Relaxed crystal structures

Ni3Ge (Pm-3m), relaxed in PBEsol:
{"group": "Pm-3m", "cell": {"a": 3.525}, "sites": [["Ni", "3c", 0, 0.5, 0.5], ["Ge", "1a", 0, 0, 0]]}

LiPdBi (I4mm), relaxed in r2SCAN:
{"group": "I4mm", "cell": {"a": 3.62, "c": 8.551}, "sites": [["Li", "2a", 0, 0, 0], ["Pd", "2a", 0, 0, 0.3347], ["Bi", "2a", 0, 0, 0.6802]]}

LiNi2Sn (Fm-3m), relaxed in r2SCAN:
{"group": "Fm-3m", "cell": {"a": 5.942}, "sites": [["Li", "4a", 0, 0, 0], ["Ni", "8c", 0.25, 0.25, 0.25], ["Sn", "4b", 0.5, 0.5, 0.5]]}
